Relaxed crystal structures

Sc5Sn3 (P63/mcm), relaxed in PBE:
{"group": "P6_3/mcm", "cell": {"a": 8.454, "c": 6.097}, "sites": [["Sc", "4d", "1/3", "2/3", 0], ["Sc", "6g", 0.2362, 0, 0.25], ["Sn", "6g", 0.6053, 0, 0.25]]}

Ca5Sb3 (P63/mcm), relaxed in PBE:
{"group": "P6_3/mcm", "cell": {"a": 9.075, "c": 6.983}, "sites": [["Ca", "4d", "1/3", "2/3", 0], ["Ca", "6g", 0.2522, 0, 0.25], ["Sb", "6g", 0.6109, 0, 0.25]]}

Y5Ga3 (P63/mcm), relaxed in PBE:
{"group": "P6_3/mcm", "cell": {"a": 8.622, "c": 6.568}, "sites": [["Y", "4d", "1/3", "2/3", 0], ["Y", "6g", 0.2453, 0, 0.25], ["Ga", "6g", 0.5997, 0, 0.25]]}

Ti5Ga3 (P63/mcm), relaxed in PBE:
{"group": "P6_3/mcm", "cell": {"a": 7.619, "c": 5.3}, "sites": [["Ti", "4d", "1/3", "2/3", 0], ["Ti", "6g", 0.2378, 0, 0.25], ["Ga", "6g", 0.6058, 0, 0.25]]}

Y3Sc2Ga3 (P63/mcm), relaxed in PBE:
{"group": "P6_3/mcm", "cell": {"a": 8.507, "c": 6.119}, "sites": [["Sc", "4d", "1/3", "2/3", 0], ["Y", "6g", 0.2446, 0, 0.25], ["Ga", "6g", 0.5935, 0, 0.25]]}

Y5Al3 (P63/mcm), relaxed in PBE:
{"group": "P6_3/mcm", "cell": {"a": 8.863, "c": 6.442}, "sites": [["Y", "4d", "1/3", "2/3", 0], ["Y", "6g", 0.2423, 0, 0.25], ["Al", "6g", 0.5991, 0, 0.25]]}

Sc5In3 (P63/mcm), relaxed in PBE:
{"group": "P6_3/mcm", "cell": {"a": 8.556, "c": 6.082}, "sites": [["Sc", "4d", "1/3", "2/3", 0], ["Sc", "6g", 0.234, 0, 0.25], ["In", "6g", 0.5996, 0, 0.25]]}

Y3Mg2Ga3 (P63/mcm), relaxed in PBE:
{"group": "P6_3/mcm", "cell": {"a": 8.608, "c": 5.968}, "sites": [["Mg", "4d", "1/3", "2/3", 0], ["Y", "6g", 0.2792, 0, 0.25], ["Ga", "6g", 0.6256, 0, 0.25]]}

Sc3Ti2Sn3 (P63/mcm), relaxed in PBE:
{"group": "P6_3/mcm", "cell": {"a": 8.337, "c": 5.719}, "sites": [["Ti", "4d", "1/3", "2/3", 0], ["Sc", "6g", 0.237, 0, 0.25], ["Sn", "6g", 0.5999, 0, 0.25]]}

Ti5P3 (P63/mcm), relaxed in PBE:
{"group": "P6_3/mcm", "cell": {"a": 7.277, "c": 5.065}, "sites": [["Ti", "4d", "1/3", "2/3", 0], ["Ti", "6g", 0.2571, 0, 0.25], ["P", "6g", 0.6153, 0, 0.25]]}

Ti5As3 (P63/mcm), relaxed in PBE:
{"group": "P6_3/mcm", "cell": {"a": 7.542, "c": 5.195}, "sites": [["Ti", "4d", "1/3", "2/3", 0], ["Ti", "6g", 0.2569, 0, 0.25], ["As", "6g", 0.6161, 0, 0.25]]}
